Relaxed point defects in SSeZn2 (Pna21)

Each is one defect in a periodic cell, named by the atoms that it adds and removes. Nearby atoms may have rearranged, and its site needn't be the most stable one. Unless it was free, the lattice is the bulk crystal's, which may come from another functional.

Zn in place of one S atom (S15Se16Zn33, charge -4), loosely relaxed in r2SCAN:
64
Lattice="-6.7559 -7.8046 6.4063 6.7559 -7.8046 6.4063 -6.7559 7.8046 6.4063" pbc="T T T"
Zn 0.582 -2.814 2.455
S -0.555 -0.973 3.199
Zn -0.561 -0.891 5.482
Zn -0.536 -4.898 5.645
Zn -3.93 -3.047 5.56
Zn -4.041 1.033 5.617
Zn 2.8 -6.799 5.67
Zn -4.095 -6.674 6.279
S -2.889 2.917 6.349
S 0.553 -6.836 6.383
Se 0.596 -2.865 6.372
Se -6.183 -2.842 6.436
Se -2.858 -0.962 6.355
S -6.227 0.977 6.427
Se -6.192 4.768 6.424
S -2.657 -4.762 6.486
S 3.715 -4.824 6.477
Zn -6.252 -6.942 7.519
Zn 0.534 -6.9 8.723
Zn -2.845 3.026 8.678
Zn 0.599 -10.721 8.832
Zn -2.852 -4.877 8.816
Zn 3.921 -4.78 8.816
Zn 0.617 -2.861 8.814
Zn -2.752 -1.074 8.792
Zn -6.217 0.911 8.773
Zn 4.041 -8.901 8.87
Zn -2.755 -8.773 8.883
Zn -6.168 -2.917 8.881
S -0.597 -1.068 9.514
S 2.822 -10.774 9.616
S -3.936 -10.703 9.573
S -0.513 -8.78 9.6
Se 2.805 -6.856 9.588
Se -4.01 -6.839 9.615
Se -7.319 -4.91 9.61
Se -0.532 -4.897 9.611
S -3.927 -2.938 9.597
S -7.272 -0.984 9.617
Se -3.929 0.971 9.601
Se -7.311 2.926 9.609
Zn -3.912 -10.755 11.888
Zn -0.49 -8.713 11.93
Zn -3.894 -2.994 11.918
Zn -7.242 -0.958 11.948
Zn -3.997 -6.776 12.022
Zn -7.413 -4.92 12.012
Zn -10.684 -2.934 11.965
Zn -0.622 -4.963 12.051
Zn -0.4 -0.774 12.239
Zn -0.682 -12.912 12.722
Se -2.776 -8.79 12.767
S -6.229 -6.818 12.8
S -2.826 -4.878 12.789
Se -6.153 -2.964 12.794
Se -9.465 -1.012 12.837
Se -2.862 -1.03 12.829
Zn -2.867 -4.88 15.133
Zn -2.734 -8.814 15.217
Zn -6.258 -6.913 15.155
Se -3.902 -6.866 15.946
S -3.932 -10.687 16.027
Se -7.385 -4.837 15.958
Zn -6.106 -6.603 17.913

Zn in place of one S atom (S15Se16Zn33, charge -3, atomic moments summing to 0.5 μB), relaxed in r2SCAN:
64
Lattice="-6.7559 -7.8046 6.4063 6.7559 -7.8046 6.4063 -6.7559 7.8046 6.4063" pbc="T T T"
Zn 0.622 -2.827 2.383
S -0.599 -1.052 3.319
Zn -3.943 -3.112 5.597
Zn -0.592 -0.911 5.618
Zn -4.036 0.997 5.642
Zn 2.744 -6.851 5.734
Zn -0.606 -4.888 5.675
S 0.512 -6.842 6.399
S -2.774 -4.953 6.373
S 3.703 -4.844 6.443
Se -6.246 -3.021 6.364
Se 0.575 -2.879 6.421
Se -2.888 -1.008 6.414
S -6.227 1.004 6.42
S -2.91 2.884 6.413
Se -6.234 4.981 6.374
Zn -5.949 -6.342 6.74
Zn 0.518 -6.879 8.738
Zn -2.879 -4.879 8.684
Zn -2.884 2.982 8.733
Zn 4.006 -8.865 8.805
Zn 3.902 -4.8 8.765
Zn -6.128 -2.928 8.785
Zn -6.225 0.922 8.758
Zn 0.642 -10.656 8.866
Zn -2.737 -8.803 8.853
Zn -6.34 -6.916 8.882
Zn 0.626 -2.853 8.866
Zn -2.762 -1.052 8.857
S -0.546 -0.968 9.504
S -3.923 -10.71 9.583
S 2.847 -10.743 9.633
S -0.515 -8.772 9.619
Se 2.804 -6.847 9.603
Se -0.568 -4.866 9.605
S -3.913 -2.955 9.591
S -7.255 -0.999 9.59
Se -3.95 0.958 9.648
Se -7.283 2.949 9.611
Se -3.9 -6.852 9.718
Se -7.402 -4.789 9.764
Zn -0.155 -0.188 11.761
Zn -0.978 -13.316 11.93
Zn -3.938 -10.75 11.905
Zn -3.822 -2.935 11.939
Zn -7.22 -0.978 11.933
Zn -10.98 0.684 11.875
Zn -0.435 -8.765 11.974
Zn -10.715 -2.989 12.004
Zn -3.927 -6.767 12.116
Zn -0.563 -4.859 12.073
Zn -7.429 -4.871 12.158
Se -2.756 -8.815 12.795
S -6.212 -6.801 12.765
S -2.787 -4.848 12.81
Se -6.092 -2.94 12.833
Se -9.445 -1.074 12.813
Se -2.714 -0.977 12.791
Zn -6.231 -6.868 15.098
Zn -2.81 -4.792 15.14
Zn -2.712 -8.885 15.232
Se -3.879 -6.85 15.84
Se -7.357 -4.836 15.906
S -3.933 -10.714 16.048

Zn in place of one Se atom (S16Se15Zn33, charge -2), relaxed in r2SCAN:
64
Lattice="-6.7559 -7.8046 6.4063 6.7559 -7.8046 6.4063 -6.7559 7.8046 6.4063" pbc="T T T"
Zn 0.623 -2.878 2.461
S -0.541 -0.988 3.193
Zn -4.416 -2.323 5.462
Zn -0.465 -0.914 5.526
Zn 2.614 -6.813 5.652
Zn -4.06 -6.666 5.675
Zn -0.803 -4.872 5.689
Zn -3.981 1.106 5.707
S -6.266 -6.858 6.394
S 0.414 -6.784 6.405
S 3.781 -5.001 6.411
S -3.032 -4.689 6.374
Se 0.585 -2.937 6.396
S -6.196 1.023 6.422
S -2.821 2.996 6.395
Se -6.192 4.849 6.407
Se -2.705 -0.849 6.453
Zn -6.415 -3.145 6.636
Zn -6.275 -6.853 8.726
Zn 0.512 -6.892 8.726
Zn 3.941 -4.86 8.739
Zn -2.896 -4.794 8.687
Zn -2.879 2.977 8.727
Zn 0.604 -10.725 8.819
Zn -2.8 -8.834 8.845
Zn 0.633 -2.886 8.847
Zn -5.917 -2.725 8.82
Zn -6.273 0.885 8.758
Zn 3.985 -8.852 8.869
Zn -2.721 -1.026 8.898
S -0.564 -8.8 9.481
S -3.924 -10.735 9.629
S 2.82 -10.736 9.573
Se -3.96 -6.828 9.606
Se 2.784 -6.847 9.641
Se -7.317 -4.866 9.647
Se -0.587 -4.885 9.59
S -0.501 -0.995 9.625
Se -3.979 0.961 9.611
Se -7.332 2.934 9.635
S -7.302 -0.955 9.71
S -3.77 -2.909 9.752
Zn 0.166 -8.886 11.72
Zn -10.669 -2.948 11.905
Zn -0.73 -12.665 11.995
Zn -3.827 -10.807 11.999
Zn -7.35 -5.006 12.047
Zn -0.628 -4.95 12.045
Zn -3.86 -3.027 12.045
Zn -7.344 -0.914 12.006
Zn -0.525 -0.93 11.967
Zn -3.845 -6.913 12.069
Se -2.519 -8.886 12.757
S -6.093 -6.873 12.785
S -2.813 -4.947 12.85
Se -6.19 -2.952 12.783
Se -2.829 -0.962 12.832
Se -9.64 -0.928 12.808
Zn -6.203 -6.927 15.112
Zn -2.686 -8.864 15.201
Zn -2.861 -4.837 15.19
Se -7.354 -4.956 15.911
S -3.904 -10.736 15.979
Se -3.929 -6.874 16.014

Zn in place of one Se atom (S16Se15Zn33, charge -4), relaxed in r2SCAN:
64
Lattice="-6.7559 -7.8046 6.4063 6.7559 -7.8046 6.4063 -6.7559 7.8046 6.4063" pbc="T T T"
Zn 0.645 -2.822 2.448
S -0.501 -0.922 3.18
Zn -4.271 -2.745 5.438
Zn -0.488 -0.887 5.524
Zn 2.753 -6.809 5.637
Zn -4.046 -6.66 5.701
Zn -0.497 -5.031 5.651
Zn -4.052 1.025 5.717
S -6.264 -6.954 6.332
S -2.662 -4.884 6.297
S 3.779 -4.918 6.432
Se 0.588 -2.927 6.383
Se -2.721 -0.912 6.399
S -6.23 0.922 6.399
S -2.87 2.942 6.424
Se -6.182 4.781 6.405
S 0.595 -6.913 6.467
Zn -5.491 -4.118 7.021
Zn -6.246 -6.754 8.649
Zn -3.08 -4.723 8.586
Zn -6.264 -2.457 8.56
Zn -6.252 0.946 8.682
Zn 0.602 -10.648 8.841
Zn 0.46 -6.952 8.821
Zn 3.902 -4.837 8.762
Zn 0.61 -2.933 8.834
Zn -2.733 -1.045 8.84
Zn -2.867 3.01 8.757
Zn -2.691 -8.817 8.894
Zn 4.033 -8.799 8.854
S 2.884 -10.703 9.469
S -3.92 -10.699 9.64
Se -3.965 -6.814 9.603
Se 2.78 -6.833 9.641
Se -0.666 -4.885 9.564
S -0.509 -1.011 9.576
Se -3.96 0.973 9.599
Se -7.281 2.974 9.6
S -0.538 -8.829 9.666
Se -7.373 -4.824 9.663
S -3.89 -2.834 9.701
S -7.424 -0.79 9.754
Zn -10.659 -2.97 11.947
Zn -0.482 -1.019 11.918
Zn -3.848 -10.718 12.021
Zn -0.595 -5.057 12.021
Zn -3.848 -2.993 11.98
Zn -7.322 -0.94 12.042
Zn -0.723 -12.269 12.097
Zn -3.938 -6.853 12.068
Zn -7.42 -4.988 12.054
Zn 0.166 -9.964 12.504
Se -2.674 -8.771 12.796
S -6.162 -6.821 12.809
S -2.81 -4.916 12.807
Se -6.18 -2.97 12.787
Se -9.622 -0.955 12.841
Se -2.766 -0.962 12.816
Zn -6.258 -6.87 15.144
Zn -2.825 -4.818 15.143
Zn -2.8 -8.788 15.199
S -3.935 -10.708 16.015
Se -3.983 -6.793 16.025
Se -7.357 -4.885 15.967

Zn in place of one Se atom (S16Se15Zn33, charge -3, atomic moments summing to 0.5 μB), relaxed in r2SCAN:
64
Lattice="-6.7559 -7.8046 6.4063 6.7559 -7.8046 6.4063 -6.7559 7.8046 6.4063" pbc="T T T"
Zn 0.625 -2.87 2.466
S -0.53 -0.976 3.196
Zn -4.452 -2.534 5.488
Zn -0.498 -0.905 5.537
Zn 2.647 -6.811 5.64
Zn -4.037 -6.675 5.685
Zn -0.725 -4.92 5.692
Zn -3.984 1.066 5.704
S -6.244 -6.896 6.393
S 0.468 -6.819 6.414
S 3.795 -4.993 6.4
S -2.905 -4.788 6.388
Se 0.588 -2.929 6.388
Se -2.737 -0.9 6.426
S -6.191 1.049 6.42
S -2.846 2.979 6.395
Se -6.195 4.848 6.41
Zn -6.413 -3.117 6.627
Zn 0.521 -6.895 8.736
Zn -6.274 -6.837 8.721
Zn 3.95 -4.852 8.723
Zn -2.876 -4.802 8.689
Zn -6.27 0.892 8.738
Zn -2.874 2.981 8.729
Zn 0.609 -10.691 8.84
Zn 0.639 -2.88 8.833
Zn -5.922 -2.683 8.788
Zn -2.788 -8.821 8.851
Zn 4 -8.844 8.862
Zn -2.721 -1.038 8.858
S 2.844 -10.727 9.525
S -0.568 -8.775 9.496
S -3.921 -10.729 9.628
Se -3.969 -6.818 9.605
Se 2.799 -6.84 9.636
Se -7.318 -4.856 9.645
Se -0.569 -4.878 9.597
S -0.501 -0.992 9.614
Se -3.97 0.955 9.6
Se -7.322 2.938 9.632
S -3.761 -2.913 9.745
S -7.326 -0.917 9.722
Zn 0.077 -8.933 11.818
Zn -10.676 -2.962 11.903
Zn -0.66 -12.668 12.032
Zn -3.819 -10.791 12.007
Zn -7.387 -4.985 12.04
Zn -0.63 -4.953 12.048
Zn -3.857 -3.016 12.038
Zn -7.345 -0.914 12.011
Zn -0.516 -0.942 11.953
Zn -3.941 -6.877 12.07
Se -2.65 -8.802 12.76
S -6.162 -6.839 12.798
S -2.822 -4.94 12.836
Se -6.189 -2.949 12.789
Se -9.639 -0.954 12.812
Se -2.81 -0.955 12.823
Zn -6.219 -6.898 15.124
Zn -2.702 -8.84 15.191
Zn -2.856 -4.832 15.175
Se -7.357 -4.928 15.927
S -3.902 -10.731 15.978
Se -3.945 -6.854 16.022

Se in place of one Zn atom (S40Se41Zn79, charge +2), relaxed in r2SCAN:
160
Lattice="0 15.6092 0 6.7559 7.8046 -12.8127 -13.5118 7.8046 -6.4063" pbc="T T T"
Zn -6.178 16.422 -16.927
Zn -2.774 18.47 -16.923
Zn -6.22 24.422 -16.899
Zn -2.858 26.402 -16.886
Zn -2.743 14.548 -16.776
Zn -2.692 22.465 -16.799
Zn -6.122 28.352 -16.773
Se -6.112 20.535 -16.745
S -3.917 12.681 -16.019
S -7.303 14.627 -16.01
S -0.54 14.625 -16.022
Se -3.947 16.559 -16.008
Se -7.398 18.454 -16.025
Se -0.542 18.537 -16.009
S -3.759 20.447 -16.008
S -0.521 22.436 -16.012
S -7.423 22.577 -15.995
Se -3.962 24.381 -16.012
Se -0.58 26.344 -16.021
Se -7.35 26.372 -16.005
Zn -3.878 12.623 -13.678
Zn 2.83 12.628 -13.706
Zn -7.27 14.672 -13.66
Zn -0.509 14.689 -13.684
Zn 2.871 20.421 -13.683
Zn -0.5 22.488 -13.668
Zn -0.628 10.671 -13.572
Zn 2.744 16.655 -13.575
Zn -0.616 18.471 -13.554
Zn -3.855 20.428 -13.594
Zn -7.296 22.521 -13.609
Zn 2.727 24.416 -13.582
Zn -4.006 24.455 -13.555
Zn -3.998 16.63 -13.547
Zn -7.375 18.486 -13.461
Zn -7.389 26.295 -13.547
S -2.838 10.722 -12.812
S 3.883 10.72 -12.833
Se -6.166 12.674 -12.809
Se 0.566 12.673 -12.809
Se -9.558 14.642 -12.805
Se -2.796 14.637 -12.811
Se 3.931 14.631 -12.819
S -6.217 16.586 -12.819
S 0.541 16.583 -12.811
S -9.599 18.538 -12.819
S -2.832 18.514 -12.806
S 3.919 18.523 -12.813
Se -6.17 20.5 -12.835
Se 0.582 20.474 -12.816
Se -9.581 22.445 -12.806
Se 3.955 22.441 -12.818
Se -2.792 22.457 -12.81
S -6.218 24.407 -12.809
S 0.533 24.395 -12.809
S -9.6 26.338 -12.804
Zn 0.499 8.723 -10.472
Zn -9.62 10.787 -10.468
Zn -2.873 10.788 -10.47
Zn 3.755 10.804 -10.528
Zn -6.246 16.526 -10.462
Zn 0.483 16.532 -10.473
Zn -9.625 18.602 -10.465
Zn -2.871 18.591 -10.454
Zn 3.879 18.61 -10.481
Zn -6.243 24.331 -10.46
Zn 3.997 6.759 -10.378
Zn -6.125 12.744 -10.358
Zn 0.58 12.74 -10.359
Zn -9.506 14.582 -10.356
Zn -2.761 14.576 -10.358
Zn 3.861 14.604 -10.392
Zn 0.621 20.545 -10.367
Zn -9.51 22.37 -10.35
Zn -6.129 20.547 -10.342
Zn -2.75 22.386 -10.346
Se -3.957 8.772 -9.608
Se 2.813 8.772 -9.601
Se -7.333 10.742 -9.615
Se -0.585 10.731 -9.605
S -10.68 12.691 -9.589
S -3.916 12.688 -9.609
S 2.81 12.694 -9.606
S -7.297 14.628 -9.609
S -0.549 14.632 -9.604
Se -10.712 16.581 -9.614
Se -3.961 16.579 -9.608
Se 2.769 16.615 -9.597
Se -7.335 18.546 -9.621
Se -0.583 18.552 -9.602
S -10.68 20.493 -9.61
S -3.916 20.498 -9.614
S 2.833 20.501 -9.604
S -7.297 22.431 -9.617
S -0.532 22.432 -9.603
Se -10.713 24.379 -9.623
Zn 2.867 4.824 -7.264
Zn -0.509 6.884 -7.263
Zn -10.526 12.62 -7.279
Zn -3.881 12.622 -7.272
Zn 2.839 12.63 -7.258
Zn -7.244 14.697 -7.277
Zn -0.516 14.687 -7.264
Zn -10.634 20.424 -7.275
Zn -3.881 20.429 -7.268
Zn -7.257 22.49 -7.274
Zn -10.738 8.807 -7.192
Zn -3.998 8.84 -7.158
Zn -7.35 10.664 -7.174
Zn -0.631 10.669 -7.154
Zn -4.002 16.644 -7.157
Zn -10.746 16.662 -7.179
Zn -7.376 18.481 -7.167
Zn -0.63 18.474 -7.154
Zn 2.745 8.835 -7.139
Zn 2.739 16.654 -7.141
Se 0.578 4.867 -6.397
Se -2.797 6.836 -6.406
S -12.957 8.754 -6.422
S -6.213 8.778 -6.41
S 0.536 8.785 -6.396
S -9.582 10.697 -6.423
S -2.84 10.724 -6.404
Se -12.951 12.631 -6.443
Se -6.178 12.675 -6.414
Se 0.566 12.671 -6.399
Se -2.803 14.64 -6.411
Se -9.552 14.654 -6.414
S -12.96 16.601 -6.407
S -6.219 16.597 -6.412
S 0.529 16.59 -6.397
S -9.589 18.527 -6.409
S -2.84 18.528 -6.401
Se -12.923 20.471 -6.405
Se -6.173 20.476 -6.416
Se -9.547 22.435 -6.409
Zn -6.227 8.702 -4.076
Zn 0.508 8.728 -4.059
Zn -2.87 10.793 -4.07
Zn -6.233 16.54 -4.076
Zn 0.508 16.515 -4.064
Zn -2.879 18.596 -4.068
Zn -6.141 4.932 -3.971
Zn 0.624 4.941 -3.96
Zn -2.763 6.77 -3.963
Zn -6.12 12.746 -3.972
Zn 0.62 12.737 -3.953
Zn -2.756 14.571 -3.968
Se -0.577 2.938 -3.189
S -3.927 4.886 -3.215
S -0.542 6.817 -3.18
Se -3.95 8.773 -3.204
Se -0.583 10.738 -3.201
S -3.917 12.691 -3.206
S -0.545 14.624 -3.206
Se -3.952 16.576 -3.209
Zn -0.575 6.986 -0.869
Zn -0.523 14.652 -0.878
Zn -0.701 2.727 -0.775
Zn -0.629 10.685 -0.759

One Zn vacancy (S40Se40Zn79, charge -2), relaxed in r2SCAN:
159
Lattice="0 15.6092 0 6.7559 7.8046 -12.8127 -13.5118 7.8046 -6.4063" pbc="T T T"
Zn -2.913 18.674 -16.856
Zn -6.295 24.242 -16.856
Zn -2.883 26.378 -16.874
Zn -2.771 14.596 -16.762
Zn -6.314 16.614 -16.844
Zn -6.146 28.352 -16.77
Zn -2.79 22.299 -16.739
Se -7.263 18.655 -16.068
S -3.92 12.689 -16.024
S -7.296 14.63 -16.023
S -0.54 14.623 -16.018
Se -3.968 16.589 -16.03
Se -0.58 18.534 -16.026
S -3.963 20.499 -16.038
S -7.291 22.388 -16.037
S -0.533 22.433 -16.026
Se -3.965 24.37 -16.029
Se -7.328 26.344 -16.029
Se -0.579 26.346 -16.02
Zn -3.892 20.423 -13.778
Zn -7.269 22.499 -13.777
Zn -3.886 12.62 -13.685
Zn 2.89 12.622 -13.657
Zn -7.256 14.702 -13.69
Zn -0.504 14.692 -13.676
Zn -7.381 18.474 -13.692
Zn 2.874 20.429 -13.678
Zn -0.523 22.494 -13.691
Zn -0.618 10.668 -13.567
Zn 2.769 16.62 -13.562
Zn -4.004 16.651 -13.588
Zn -0.63 18.477 -13.579
Zn -4.003 24.44 -13.586
Zn 2.768 24.465 -13.562
Zn -7.373 26.271 -13.585
S -2.835 10.723 -12.82
S 3.933 10.721 -12.814
Se -6.18 12.674 -12.824
Se 0.582 12.673 -12.819
Se -9.551 14.637 -12.826
Se -2.799 14.638 -12.825
Se 3.97 14.639 -12.811
S -6.215 16.598 -12.824
S 0.543 16.595 -12.819
S -9.588 18.526 -12.824
S -2.838 18.531 -12.821
S 3.918 18.528 -12.818
Se -6.18 20.48 -12.842
Se 0.58 20.48 -12.821
Se -9.553 22.446 -12.821
Se -2.804 22.439 -12.824
Se 3.956 22.446 -12.816
S -6.216 24.391 -12.821
S 0.544 24.389 -12.821
S -9.589 26.334 -12.821
Zn 0.521 8.719 -10.479
Zn -9.628 10.792 -10.477
Zn -2.866 10.79 -10.483
Zn -6.25 16.525 -10.495
Zn 0.512 16.529 -10.477
Zn -9.621 18.587 -10.492
Zn -2.875 18.599 -10.495
Zn 3.895 18.588 -10.468
Zn -6.25 24.329 -10.493
Zn 4.003 6.782 -10.356
Zn 4.002 10.788 -10.443
Zn -6.138 12.738 -10.376
Zn 0.65 12.739 -10.365
Zn -9.518 14.571 -10.371
Zn -2.751 14.575 -10.377
Zn -6.139 20.546 -10.419
Zn 0.624 20.545 -10.372
Zn -9.515 22.386 -10.38
Zn -2.755 22.378 -10.386
Zn 4.073 14.586 -10.334
Se -3.958 8.774 -9.619
Se 2.798 8.782 -9.621
Se -7.334 10.737 -9.616
Se -0.578 10.739 -9.619
S -10.673 12.688 -9.626
S -3.919 12.69 -9.619
S 2.847 12.688 -9.623
S -7.298 14.625 -9.621
S -0.54 14.623 -9.618
Se -10.713 16.576 -9.61
Se -3.958 16.576 -9.621
Se 2.786 16.583 -9.619
Se -7.333 18.542 -9.617
Se -0.589 18.545 -9.621
S -10.67 20.491 -9.617
S -3.925 20.496 -9.62
S 2.835 20.496 -9.621
S -7.298 22.431 -9.615
S -0.543 22.431 -9.619
Se -10.715 24.386 -9.608
Zn 2.876 4.816 -7.281
Zn -0.502 6.884 -7.279
Zn -10.767 12.616 -7.257
Zn -3.89 12.626 -7.277
Zn 2.886 12.622 -7.294
Zn -7.306 14.685 -7.274
Zn -0.502 14.693 -7.278
Zn -10.641 20.427 -7.272
Zn -3.885 20.428 -7.285
Zn -7.268 22.496 -7.277
Zn -4.001 8.838 -7.168
Zn 2.764 8.842 -7.176
Zn -7.399 10.676 -7.156
Zn -0.619 10.67 -7.168
Zn -4.004 16.644 -7.169
Zn 2.764 16.638 -7.174
Zn -7.382 18.47 -7.166
Zn -0.619 18.476 -7.169
Zn -10.773 8.861 -7.138
Zn -10.774 16.618 -7.137
Se 0.584 4.868 -6.421
Se -2.794 6.834 -6.415
S -12.983 8.797 -6.405
S -6.212 8.788 -6.412
S 0.544 8.784 -6.417
S -9.597 10.737 -6.407
S -2.836 10.725 -6.413
Se -6.177 12.677 -6.413
Se 0.583 12.673 -6.42
Se -9.57 14.62 -6.405
Se -2.797 14.641 -6.415
S -12.984 16.577 -6.408
S -6.216 16.581 -6.414
S 0.544 16.592 -6.417
S -9.596 18.523 -6.41
S -2.836 18.529 -6.417
Se -12.936 20.479 -6.415
Se -6.175 20.477 -6.413
Se -9.557 22.45 -6.41
Se -12.934 12.675 -6.273
Zn -6.246 8.724 -4.066
Zn 0.512 8.712 -4.07
Zn -2.863 10.788 -4.068
Zn -6.247 16.519 -4.069
Zn 0.511 16.533 -4.071
Zn -2.858 18.595 -4.069
Zn -6.127 4.933 -3.957
Zn 0.626 4.929 -3.957
Zn -2.741 6.766 -3.955
Zn -6.142 12.732 -3.953
Zn 0.627 12.74 -3.967
Zn -2.75 14.577 -3.959
Se -0.578 2.933 -3.214
S -3.913 4.883 -3.203
S -0.534 6.817 -3.214
Se -3.951 8.77 -3.211
Se -0.573 10.736 -3.211
S -3.914 12.689 -3.211
S -0.536 14.626 -3.209
Se -3.953 16.579 -3.21
Zn -0.502 14.711 -0.858
Zn -0.452 6.787 -0.841
Zn -0.568 2.963 -0.732
Zn -0.615 10.653 -0.749
